Relaxed surfaces of Ti2ZrN (C2/m)

Miller indices refer to the conventional cell with roughly a = 15.9 Å, b = 3.1 Å, c = 5.0 Å, beta = 90.5°. A slab's termination, or an adsorbate's site, needn't be the most stable one. Unless it was free, the lattice is the bulk crystal's, which may come from another functional.

A (100) slab (4 N, 8 Ti and 4 Zr atoms), relaxed in r2SCAN:
16
Lattice="3.0421 0 0 0 4.8587 0 0 0 29.4098" pbc="T T F"
Zr 0 4.051 7.53
Ti 1.521 1.61 8.552
N 0 0.437 9.313
Ti 1.521 4.122 10.196
Ti 0 1.664 11.039
N 1.521 0.495 11.908
Ti 0 4.193 12.705
Zr 1.521 1.826 13.726
Zr 1.521 4.241 15.684
Ti 0 1.874 16.705
N 1.521 0.714 17.502
Ti 0 4.403 18.371
Ti 1.521 1.945 19.213
N 0 0.771 20.097
Ti 1.521 4.457 20.858
Zr 0 2.016 21.88
